Relaxed crystal structures

NbO(PO4) (Cc), relaxed in r2SCAN:
{"group": "Cc", "cell": {"a": 7.481, "b": 7.357, "c": 7.573, "beta": 120.11}, "sites": [["Nb", "4a", 0.006, 0.5117, 0.044], ["P", "4a", 0.0073, 0.1234, 0.2685], ["O", "4a", 0.1983, 0.0022, 0.3631], ["O", "4a", 0.8142, 0.0047, 0.1692], ["O", "4a", 0.0089, 0.2468, 0.1051], ["O", "4a", 0.0062, 0.241, 0.4363], ["O", "4a", 0.0066, 0.5764, 0.2697]]}

TaO(PO4) (Cc), relaxed in HSE06:
{"group": "Cc", "cell": {"a": 7.36, "b": 7.616, "c": 7.418, "beta": 118.9}, "sites": [["Ta", "4a", 0.006, 0.504, 0.037], ["P", "4a", 0.0066, 0.1347, 0.2779], ["O", "4a", 0.1975, 0.0179, 0.3824], ["O", "4a", 0.8146, 0.0192, 0.1717], ["O", "4a", 0.0223, 0.2524, 0.1179], ["O", "4a", -0.0088, 0.2503, 0.4397], ["O", "4a", 0.006, 0.5686, 0.2792]]}

NbO(PO4) (P4mm), relaxed in r2SCAN:
{"group": "P4mm", "cell": {"a": 6.478, "c": 4.056}, "sites": [["Nb", "1a", 0, 0, 0], ["Nb", "1b", 0.5, 0.5, 0.4358], ["P", "2c", 0.5, 0, 0.1593], ["O", "1a", 0, 0, 0.4349], ["O", "1b", 0.5, 0.5, 0.8705], ["O", "4e", 0.3062, 0, 0.9434], ["O", "4f", 0.1945, 0.5, 0.3739]]}

TaO(PO4) (P41), relaxed in r2SCAN:
{"group": "P4_1", "cell": {"a": 5.25, "c": 13.048}, "sites": [["Ta", "4a", 0.248, 0.0087, 0.008], ["P", "4a", 0.7611, 0.7509, 0.127], ["O", "4a", 0.1982, 0.191, 0.1283], ["O", "4a", 0.994, 0.7544, 0.0573], ["O", "4a", 0.5207, 0.7769, 0.061], ["O", "4a", 0.9733, 0.2308, 0.9519], ["O", "4a", 0.5014, 0.2352, 0.9382]]}

TaO(PO4) (P21), relaxed in r2SCAN:
{"group": "P2_1", "cell": {"a": 5.241, "b": 13.021, "c": 5.246, "beta": 92.68}, "sites": [["Ta", "2a", 0.0036, 0.009, 0.248], ["Ta", "2a", 0.2483, 0.2574, 0.9878], ["P", "2a", 0.7389, 0.1279, 0.7442], ["P", "2a", 0.7725, 0.3777, 0.2329], ["O", "2a", 0.1869, 0.129, 0.1928], ["O", "2a", 0.7611, 0.0506, 0.9627], ["O", "2a", 0.7623, 0.0698, 0.4923], ["O", "2a", 0.2379, 0.945, 1.0047], ["O", "2a", 0.2227, 0.9467, 0.5293], ["O", "2a", 0.2019, 0.3786, 0.8035], ["O", "2a", 1.0146, 0.3129, 0.2446], ["O", "2a", 0.5385, 0.3064, 0.2176], ["O", "2a", 0.9525, 0.2073, 0.7685], ["O", "2a", 0.4825, 0.184, 0.7579]]}

TaO(PO4) (Imm2), relaxed in r2SCAN:
{"group": "Imm2", "cell": {"a": 6.426, "b": 6.5, "c": 3.94}, "sites": [["Ta", "2a", 0, 0, 0], ["P", "2b", 0, 0.5, 0.2172], ["O", "2a", 0, 0, 0.4692], ["O", "4c", 0.3055, 0, 0.9415], ["O", "4d", 0, 0.3068, 0.9959]]}

TaO(PO4) (Ama2), relaxed in r2SCAN:
{"group": "Ama2", "cell": {"a": 9.139, "b": 9.122, "c": 3.952}, "sites": [["Ta", "4b", 0.25, 0.2519, 0], ["P", "4a", 0, 0, 0.2099], ["O", "4b", 0.25, 0.2527, 0.4617], ["O", "8c", 0.0965, 0.0972, 0.986], ["O", "8c", 0.0967, 0.4034, 0.9338]]}

TaO(PO4) (P-4m2), relaxed in r2SCAN:
{"group": "P-4m2", "cell": {"a": 6.47, "c": 3.922}, "sites": [["Ta", "2g", 0, 0.5, 0.2711], ["P", "1a", 0, 0, 0], ["P", "1c", 0.5, 0.5, 0.5], ["O", "2g", 0, 0.5, 0.7485], ["O", "4j", 0.1944, 0, 0.7776], ["O", "4k", 0.3067, 0.5, 0.2758]]}

TaO(PO4) (Imm2), relaxed in HSE06:
{"group": "Imm2", "cell": {"a": 6.415, "b": 6.502, "c": 3.952}, "sites": [["Ta", "2a", 0, 0, 0], ["P", "2b", 0, 0.5, 0.2119], ["O", "2a", 0, 0, 0.4623], ["O", "4c", 0.305, 0, 0.9341], ["O", "4d", 0, 0.3067, 0.9927]]}
